Relaxed surfaces of Ta4W2TeAu (Cmcm)

Miller indices refer to the conventional cell with roughly a = 4.7 Å, b = 28.0 Å, c = 4.7 Å. A slab's termination, or an adsorbate's site, needn't be the most stable one. Unless it was free, the lattice is the bulk crystal's, which may come from another functional.

A (010) slab (2 Au, 8 Ta, 2 Te and 4 W atoms), relaxed in r2SCAN:
16
Lattice="4.644 0 0 0 4.6411 0 0 0 26.4465" pbc="T T F"
Te 1.161 0 7.327
Au 3.483 2.321 7.762
Ta 3.483 0 9.294
Ta 1.161 2.321 9.294
W 1.161 0 10.78
W 3.483 2.321 10.795
Ta 3.483 0 12.345
Ta 1.161 2.321 12.339
Ta 1.161 0 14.102
Ta 3.483 2.321 14.108
W 3.483 0 15.666
W 1.161 2.321 15.651
Ta 1.161 0 17.153
Ta 3.483 2.321 17.153
Au 1.161 2.321 18.684
Te 3.483 0 19.119

A (110) slab (6 Au, 24 Ta, 6 Te and 12 W atoms), relaxed in r2SCAN with the first 18 atoms held:
48
Lattice="4.644 0 0 0 14.2993 0 0 0 28.1817" pbc="T T F"
Te 1.161 5.697 11.573
Au 1.161 8.476 12.03
Ta 3.483 10.035 12.286
W 1.161 11.51 12.529
Ta 3.483 13.053 12.782
Ta 1.161 0.493 13.068
W 3.483 2.036 13.322
Ta 1.161 3.511 13.565
Au 3.483 5.07 13.821
Te 3.483 7.849 14.278
Ta 1.161 9.66 14.576
W 3.483 11.136 14.819
Ta 1.161 12.683 15.073
Ta 3.483 0.11 15.357
W 1.161 1.657 15.612
Ta 3.483 3.133 15.854
Te 1.161 4.944 16.152
Au 1.161 7.723 16.609
Au 1.161 10.535 6.198
Ta 3.483 10.912 7.855
W 1.161 12.39 8.063
Ta 3.483 13.785 8.343
Ta 1.161 1.231 8.617
W 3.483 2.669 8.83
Au 3.483 5.698 8.88
Ta 1.161 4.105 9.077
Te 3.483 8.538 9.489
Ta 1.161 10.402 9.854
W 3.483 11.918 10.28
Ta 1.161 13.468 10.563
Ta 3.483 0.845 10.823
W 1.161 2.389 11.063
Ta 3.483 3.952 11.123
Ta 3.483 9.24 16.978
W 1.161 10.768 17.073
Ta 3.483 12.323 17.321
Ta 1.161 14.009 17.592
W 3.483 1.271 17.849
Ta 1.161 2.774 18.288
Au 3.483 4.445 18.471
Ta 1.161 9.028 19.074
W 3.483 10.482 19.313
Te 3.483 7.44 19.503
Ta 1.161 11.932 19.51
Ta 3.483 13.675 19.772
W 1.161 0.818 20.056
Ta 3.483 2.286 20.272
Te 1.161 3.356 21.387

A (021) slab (6 Au, 24 Ta, 6 Te and 12 W atoms), relaxed in r2SCAN:
48
Lattice="4.6411 0 0 -2.3205 14.8543 0 0 0 29.5379" pbc="T T F"
Te 0 3.84 6.801
Ta 2.321 3.039 8.118
W 0 1.661 8.64
Ta 2.321 0.323 9.197
Au 2.321 5.396 9.602
Ta 2.321 13.554 9.763
Ta 0 3.904 10.011
W 0 12.188 10.22
Au 0 9.277 10.564
W 2.321 2.536 10.727
Ta 2.321 10.823 10.704
Ta 0 1.064 11.3
Te 0 6.59 11.392
Ta 0 14.327 11.891
Ta 2.321 4.816 12.332
W 2.321 12.847 12.397
Ta 0 11.328 12.692
W 0 3.387 12.808
Ta 2.321 1.908 13.419
Te 2.321 9.734 13.397
Ta 0 0.225 14.043
Au 2.321 7.044 14.033
Ta 0 5.578 14.399
W 0 13.563 14.547
W 2.321 4.195 14.991
Ta 2.321 12.18 15.139
Ta 0 2.679 15.495
Au 0 10.714 15.505
Ta 2.321 0.995 16.119
Te 0 8.024 16.141
W 2.321 14.372 16.73
Ta 2.321 6.43 16.846
W 0 4.911 17.141
Ta 0 12.942 17.206
Ta 2.321 3.431 17.647
Te 2.321 11.168 18.146
Ta 0 1.84 18.238
W 2.321 0.368 18.81
Ta 0 6.935 18.834
Au 2.321 8.481 18.974
W 2.321 5.57 19.318
Ta 2.321 13.854 19.527
Ta 0 4.204 19.775
Au 0 12.362 19.936
Ta 2.321 2.58 20.341
W 0 1.242 20.898
Ta 0 14.719 21.42
Te 2.321 13.918 22.737

A (021) slab (10 Au, 40 Ta, 10 Te and 20 W atoms), relaxed in r2SCAN:
80
Lattice="4.6411 0 0 -2.3205 14.8543 0 0 0 38.3603" pbc="T T F"
Te 0 3.95 6.846
Ta 2.321 3.149 8.166
W 0 1.74 8.649
Ta 2.321 0.397 9.192
Au 2.321 5.496 9.672
Ta 2.321 13.61 9.719
Ta 0 3.96 10.019
W 0 12.233 10.143
Au 0 9.287 10.503
Ta 2.321 10.852 10.613
W 2.321 2.575 10.761
Ta 0 1.099 11.309
Te 0 6.597 11.462
Ta 0 14.353 11.861
W 2.321 12.869 12.319
Ta 2.321 4.778 12.377
Ta 0 11.316 12.593
W 0 3.374 12.881
Te 2.321 9.667 13.292
Ta 2.321 1.902 13.468
Ta 0 0.22 14.045
Au 2.321 7.005 14.059
Ta 0 5.513 14.523
W 0 13.555 14.491
Ta 2.321 12.127 14.955
W 2.321 4.126 15.079
Au 0 10.657 15.376
Ta 0 2.632 15.618
Ta 2.321 0.956 16.194
Te 0 7.973 16.211
W 2.321 14.316 16.687
Ta 2.321 6.263 16.786
Ta 0 12.879 17.129
W 0 4.857 17.274
Te 2.321 11.181 17.718
Ta 2.321 3.376 17.799
Ta 0 1.703 18.372
Au 2.321 8.488 18.515
W 2.321 0.211 18.878
Ta 0 7.003 19.004
Ta 2.321 13.659 19.357
W 2.321 5.596 19.483
Au 0 12.173 19.846
Ta 0 4.104 19.988
Ta 2.321 2.432 20.561
Te 0 9.481 20.642
W 0 0.95 21.087
Ta 2.321 7.783 21.231
Ta 0 14.399 21.574
W 0 6.346 21.673
Te 2.321 12.688 22.15
Ta 2.321 4.852 22.166
Ta 0 3.176 22.742
Au 2.321 10.005 22.985
W 2.321 1.681 23.281
Ta 0 8.535 23.405
Ta 0 0.294 23.837
W 2.321 7.107 23.87
Ta 0 5.588 24.316
Au 0 13.657 24.301
Ta 2.321 3.906 24.893
Te 0 10.995 25.068
W 0 2.433 25.48
Ta 2.321 9.346 25.767
Ta 2.321 1.029 25.984
W 0 7.793 26.042
Ta 2.321 6.309 26.499
Te 2.321 14.065 26.898
Ta 0 4.709 27.051
W 2.321 3.233 27.599
Ta 0 9.81 27.747
Au 2.321 11.375 27.857
W 2.321 8.429 28.218
Ta 0 1.848 28.342
Ta 0 7.052 28.641
Au 2.321 0.312 28.688
Ta 2.321 5.411 29.168
W 0 4.068 29.711
Ta 2.321 2.659 30.194
Te 0 1.858 31.514

A (111) slab (8 Au, 32 Ta, 8 Te and 16 W atoms), relaxed in r2SCAN:
64
Lattice="6.5656 0 0 1.6404 14.2049 0 0 0 27.2233" pbc="T T F"
Ta 2.446 10.778 7.707
Ta 5.757 10.773 7.709
Te 4.102 5.611 7.948
Ta 2.437 13.814 7.981
Ta 5.768 13.837 7.985
Au 4.1 8.625 8.228
Au 0.826 5.666 8.305
W 4.102 2.71 8.513
Te 7.386 8.527 8.534
W 0.825 2.739 8.556
W 4.106 12.139 9.229
W 7.385 12.14 9.248
Ta 2.461 1.08 9.795
Ta 5.749 1.083 9.805
Ta 2.478 4.199 9.89
Ta 5.735 4.203 9.888
Ta 2.512 10.224 10.414
Ta 5.702 10.23 10.419
Ta 2.463 13.333 11.145
Ta 5.746 13.327 11.145
W 0.822 2.445 11.588
W 4.106 2.43 11.587
Au 4.107 5.429 11.841
Te 0.826 5.608 11.937
Te 4.108 8.235 11.881
Au 7.387 8.524 11.904
W 4.104 11.492 12.427
W 7.387 11.478 12.423
Ta 2.463 0.624 12.979
Ta 5.748 0.629 12.98
Ta 2.477 3.677 13.39
Ta 5.734 3.681 13.393
Ta 2.476 9.765 13.83
Ta 5.733 9.769 13.833
Ta 2.462 12.817 14.243
Ta 5.747 12.822 14.245
W 0.823 1.968 14.801
W 4.106 1.954 14.796
Au 0.823 4.922 15.319
Te 4.102 5.212 15.342
Te 7.384 7.838 15.287
Au 4.103 8.017 15.382
W 4.104 11.017 15.637
W 7.388 11.002 15.636
Ta 2.464 0.12 16.078
Ta 5.747 0.113 16.078
Ta 2.508 3.216 16.804
Ta 5.698 3.222 16.809
Ta 2.475 9.244 17.336
Ta 5.732 9.247 17.333
Ta 2.461 12.364 17.419
Ta 5.749 12.366 17.428
W 0.825 1.306 17.975
W 4.104 1.308 17.994
Te 0.824 4.919 18.689
W 4.108 10.737 18.71
W 7.385 10.707 18.667
Au 7.384 7.78 18.918
Au 4.11 4.821 18.995
Ta 4.082 13.814 19.238
Ta 7.413 13.837 19.242
Te 4.108 7.835 19.275
Ta 2.453 2.673 19.514
Ta 5.764 2.669 19.516

A (001) slab (6 Au, 24 Ta, 6 Te and 12 W atoms), relaxed in r2SCAN:
48
Lattice="4.6411 0 0 -2.3205 14.1097 0 0 0 26.51" pbc="T T F"
Au 0 9.592 6.11
Te 0 5.047 6.633
Ta 2.321 3.775 7.531
W 0 11.844 7.54
Ta 2.321 0.87 7.649
W 0 2.322 7.583
Ta 2.321 10.345 7.574
Ta 2.321 13.268 7.634
Ta 0 3.967 9.635
Te 2.321 8.314 9.621
Ta 0 10.151 9.567
Au 2.321 5.558 9.663
W 2.321 2.468 9.844
W 2.321 11.712 9.817
Ta 0 0.875 9.886
Ta 0 13.28 9.883
Au 0 8.594 11.974
Ta 2.321 10.105 12.039
W 0 2.519 12.121
Ta 2.321 4.015 12.114
Te 0 5.76 12.061
W 0 11.611 12.074
Ta 2.321 13.216 12.141
Ta 2.321 0.919 12.159
Ta 0 0.893 14.369
W 2.321 2.498 14.436
Te 2.321 8.35 14.449
Ta 0 10.094 14.396
W 2.321 11.591 14.389
Ta 0 13.191 14.351
Ta 0 4.005 14.471
Au 2.321 5.515 14.536
Ta 2.321 0.83 16.627
Ta 2.321 13.234 16.624
W 0 2.398 16.693
W 0 11.642 16.666
Au 0 8.552 16.847
Ta 2.321 3.959 16.943
Te 0 5.796 16.889
Ta 2.321 10.142 16.875
Ta 0 0.842 18.876
Ta 0 3.765 18.936
W 2.321 11.788 18.927
Ta 0 13.239 18.861
W 2.321 2.266 18.97
Ta 0 10.335 18.979
Te 2.321 9.063 19.877
Au 2.321 4.517 20.4

A (151) slab (8 Au, 32 Ta, 8 Te and 16 W atoms), relaxed in r2SCAN with the first 28 atoms held:
64
Lattice="6.5656 0 0 1.6362 16.323 0 0 0 27.2905" pbc="T T F"
W 0.815 6.652 11.327
W 4.098 6.65 11.326
Te 4.096 13.396 11.452
Au 7.379 13.615 11.579
Ta 2.457 4.476 11.96
Ta 5.74 4.469 11.957
Ta 0.817 2.133 12.496
Ta 4.1 2.127 12.493
Au 7.381 9.311 12.874
Te 4.098 9.529 13.001
W 4.096 16.275 13.127
W 7.379 16.273 13.125
Ta 2.457 7.119 13.498
Ta 5.74 7.118 13.497
Ta 2.455 14.155 13.793
Ta 5.738 14.156 13.793
W 0.817 5 14.164
W 4.1 5.002 14.165
Te 7.381 11.745 14.29
Au 4.098 11.964 14.417
Ta 2.46 2.819 14.794
Ta 5.742 2.825 14.798
Ta 0.819 0.476 15.33
Ta 4.102 0.482 15.334
Au 4.1 7.66 15.711
Te 0.817 7.879 15.839
W 4.098 14.622 15.963
W 7.381 14.624 15.964
W 5.751 3.377 7.737
W 2.459 3.41 7.76
Ta 0.825 1.414 7.935
Ta 4.095 1.414 7.946
Au 4.108 8.319 8.283
Te 7.386 15.363 8.57
Au 4.095 15.591 8.576
Ta 5.737 6.239 9.24
Ta 2.458 6.255 9.243
Ta 0.815 3.842 9.741
Ta 4.103 3.852 9.745
Te 7.377 10.917 10.157
W 5.74 1.615 10.256
W 2.458 1.667 10.292
Ta 2.542 8.701 10.633
Ta 5.65 8.7 10.63
Ta 2.482 15.829 10.935
Ta 5.707 15.832 10.93
Ta 2.431 5.445 16.355
Ta 5.771 5.443 16.361
Ta 2.371 12.573 16.657
Ta 5.829 12.575 16.66
W 0.819 3.285 16.999
W 4.103 3.337 17.035
Te 4.101 10.358 17.134
Ta 2.461 1.11 17.549
Ta 5.739 1.099 17.546
Ta 2.455 15.02 18.047
Ta 5.741 15.035 18.05
Au 0.818 5.684 18.715
Te 4.093 5.911 18.72
Au 7.371 12.956 19.007
Ta 5.747 3.538 19.345
Ta 2.451 3.538 19.355
W 0.818 1.542 19.53
W 4.091 1.575 19.554

A (131) slab (8 Au, 32 Ta, 8 Te and 16 W atoms), relaxed in r2SCAN:
64
Lattice="6.5656 0 0 -1.6445 14.9443 0 0 0 27.3576" pbc="T T F"
W 4.106 13.038 7.75
W 0.812 3.073 7.862
Te 4.1 5.87 8.175
Au 0.823 6.014 8.427
Ta 2.438 1.234 8.747
Ta -0.964 11.081 8.674
Ta 2.603 11.079 8.665
Ta 5.802 1.18 8.761
Te 0.82 8.759 9.047
Au 4.098 8.668 9.082
Ta 2.405 4.061 9.597
Ta 5.805 4.06 9.592
Ta -0.836 13.948 9.591
Ta 2.49 13.953 9.571
W 0.829 11.942 10.502
W 4.103 11.973 10.611
W 4.103 2.123 10.7
W 0.832 2.083 10.769
Ta -0.857 9.865 11.332
Ta 2.503 9.865 11.329
Ta 2.466 0.069 11.718
Au 4.107 4.953 11.705
Ta 5.749 0.08 11.762
Te 0.818 5.151 11.767
Te 4.108 7.639 12.385
Au 0.823 7.916 12.41
Ta -0.809 12.771 12.642
Ta 2.451 12.789 12.639
Ta 2.47 2.937 12.817
Ta 5.742 2.942 12.826
W 0.819 10.717 13.521
W 4.108 10.72 13.537
W 0.826 0.983 13.836
W 4.102 0.98 13.821
Ta -0.825 8.763 14.541
Ta 2.468 8.757 14.531
Ta 0.809 13.872 14.715
Ta 4.115 13.855 14.718
Au 0.821 3.783 14.948
Te 4.102 4.06 14.973
Te 0.826 6.549 15.59
Ta -0.821 11.631 15.639
Ta 2.461 11.619 15.595
Au 4.103 6.746 15.653
Ta 2.501 1.835 16.025
Ta 5.707 1.834 16.028
W 0.813 9.616 16.588
W 4.108 9.576 16.657
W 2.462 14.671 16.747
W -0.829 14.702 16.855
Ta -0.761 7.638 17.761
Ta 2.405 7.639 17.766
Ta 0.836 12.696 17.766
Ta 4.075 12.691 17.787
Te 0.825 2.94 18.31
Au 4.112 3.032 18.275
Ta -0.794 10.465 18.611
Ta 2.408 10.519 18.596
Ta 2.608 0.619 18.683
Ta 5.607 0.621 18.693
Au 0.822 5.685 18.93
Te 4.11 5.83 19.183
W 0.832 8.626 19.496
W 2.459 13.606 19.608

A (221) slab (12 Au, 48 Ta, 12 Te and 24 W atoms), relaxed in r2SCAN:
96
Lattice="10.383 0 0 1.0373 14.2616 0 0 0 27.3424" pbc="T T F"
Ta 10.438 3.341 7.745
Te 8.168 8.223 7.738
W 5.178 1.925 7.941
Ta 0.036 0.473 8.108
Au 8.225 5.232 8.068
Ta 6.264 12.991 8.434
Ta 3.107 3.535 8.611
Au 1.081 8.619 8.553
W 0.983 11.579 8.591
W 8.396 2.065 8.725
Ta 6.389 10.159 8.718
Ta 3.195 0.589 8.999
Te 1.172 5.749 8.98
Ta 9.408 13.138 9.274
Ta 6.24 3.732 9.404
Te 4.185 8.595 9.457
W 4.283 11.654 9.495
Ta 9.438 10.125 9.575
W 1.063 2.22 9.784
Ta 6.227 0.748 10.031
Au 4.278 5.627 9.957
Ta 9.353 3.995 10.288
Ta 2.078 13.3 10.261
Ta 2.069 10.274 10.516
W 7.322 11.76 10.509
W 4.149 2.449 10.775
Au 7.323 8.693 10.905
Ta 9.335 0.92 11.031
Te 7.286 5.893 11.288
Ta 5.188 13.443 11.304
Ta 2.107 4.203 11.422
W 10.374 11.903 11.515
W 7.265 2.661 11.747
Ta 5.208 10.351 11.686
Te 10.387 8.644 11.931
Ta 2.074 1.086 12.061
Au 10.369 5.819 12.173
Ta 8.308 13.602 12.329
Ta 5.163 4.316 12.486
W 3.116 12.027 12.533
W 10.378 2.828 12.764
Ta 8.311 10.51 12.824
Au 3.098 9.048 12.886
Ta 5.189 1.244 13.041
Te 3.143 6.256 13.235
Ta 1.034 13.757 13.307
Ta 8.319 4.44 13.584
W 6.232 12.163 13.553
W 3.108 3.005 13.789
Ta 1.022 10.728 13.758
Ta 8.307 1.411 14.036
Te 6.198 8.912 14.108
Ta 4.152 13.924 14.301
Ta 1.03 4.658 14.518
Au 6.243 6.12 14.457
W 9.345 12.34 14.578
W 6.225 3.141 14.809
Ta 4.178 10.852 14.856
Ta 1.033 1.566 15.013
Au 9.355 9.349 15.169
Ta 7.266 14.082 15.282
Te 9.337 6.524 15.411
W 2.075 12.507 15.596
Ta 4.133 4.817 15.656
W 9.349 3.265 15.828
Ta 7.233 10.965 15.921
Ta 4.152 1.725 16.038
Te 2.055 9.275 16.055
Ta 10.388 14.248 16.311
Au 2.017 6.475 16.437
W 5.192 12.719 16.567
W 2.018 3.408 16.833
Ta 7.271 4.894 16.827
Ta 7.263 1.868 17.081
Ta 10.37 11.173 17.054
Ta 2.076 0.158 17.311
Au 5.062 9.541 17.385
W 8.277 12.948 17.559
W 5.058 3.514 17.847
Ta 10.285 5.043 17.768
Te 5.156 6.573 17.885
Ta 3.101 11.436 17.938
Ta 10.315 2.03 18.068
Ta 5.109 0.317 18.344
Te 8.168 9.419 18.363
Ta 2.951 5.009 18.625
W 11.328 13.103 18.617
Ta 6.233 11.633 18.731
W 8.358 3.589 18.752
Au 8.26 6.55 18.789
Ta 3.076 2.177 18.908
Ta 8.267 0.433 19.235
Au 1.116 9.936 19.274
W 4.163 13.243 19.401
Te 1.173 6.945 19.605
Ta 9.285 11.827 19.597
